Relaxed point defects in Ti3Os5Ge2 (P4/mbm)

Each is one defect in a periodic cell, named by the atoms that it adds and removes. Nearby atoms may have rearranged, and its site needn't be the most stable one. Unless it was free, the lattice is the bulk crystal's, which may come from another functional.

One interstitial O atom (Ge12OOs30Ti18), relaxed in r2SCAN with the lattice free:
61
Lattice="0 0 9.4056 9.5599 -0.0277 0 -0.0277 9.6013 0" pbc="T T T"
Os -0.013 4.829 1.539
Os 7.598 8.632 1.54
Os 1.864 1.006 1.575
Os 8.576 1.906 1.559
Os 5.722 2.848 1.558
Os 2.83 3.833 1.589
Os 6.692 5.754 1.586
Os 0.945 7.709 1.554
Os 4.708 9.575 1.555
Os 3.777 6.75 1.898
Ti 9.534 -0.015 3.124
Ge 6.685 0.946 3.125
Ti 3.805 1.896 3.132
Ge 0.909 2.898 3.133
Ti 7.65 3.817 3.128
Ge 8.58 6.723 3.12
Ti 4.757 4.797 3.16
Ti 1.837 5.766 3.165
Ti 5.731 7.709 3.165
Ge 2.809 8.674 3.178
Os 4.782 0.016 4.697
Os 1.887 0.948 4.697
Os 8.6 1.903 4.697
Os 5.739 2.849 4.697
Os 2.824 3.811 4.697
Os 9.514 4.771 4.697
Os 6.7 5.76 4.697
Os 3.778 6.741 4.697
Os 0.878 7.692 4.697
Os 7.628 8.66 4.697
Ti 4.757 4.797 6.235
Ti 1.837 5.766 6.229
Ti 5.731 7.709 6.229
Ge 2.809 8.674 6.217
Ti 9.534 -0.015 6.271
Ge 6.685 0.946 6.27
Ti 3.805 1.896 6.263
Ge 0.909 2.898 6.262
Ti 7.65 3.817 6.267
Ge 8.58 6.723 6.274
Os 3.777 6.75 7.497
Os 1.864 1.006 7.82
Os 8.576 1.906 7.836
Os 5.722 2.848 7.836
Os 2.83 3.833 7.806
Os 6.692 5.754 7.809
Os 0.945 7.709 7.84
Os 4.708 9.575 7.839
Os -0.013 4.829 7.856
Os 7.598 8.632 7.855
Ti 9.512 0 9.4
Ge 6.646 0.934 9.4
Ti 3.796 1.916 9.4
Ge 0.928 2.907 9.4
Ti 7.658 3.823 9.4
Ti 4.786 4.746 9.4
Ti 1.952 5.786 9.4
O 3.94 6.447 9.4
Ge 8.596 6.722 9.4
Ti 5.654 7.63 9.4
Ge 2.72 8.843 9.4
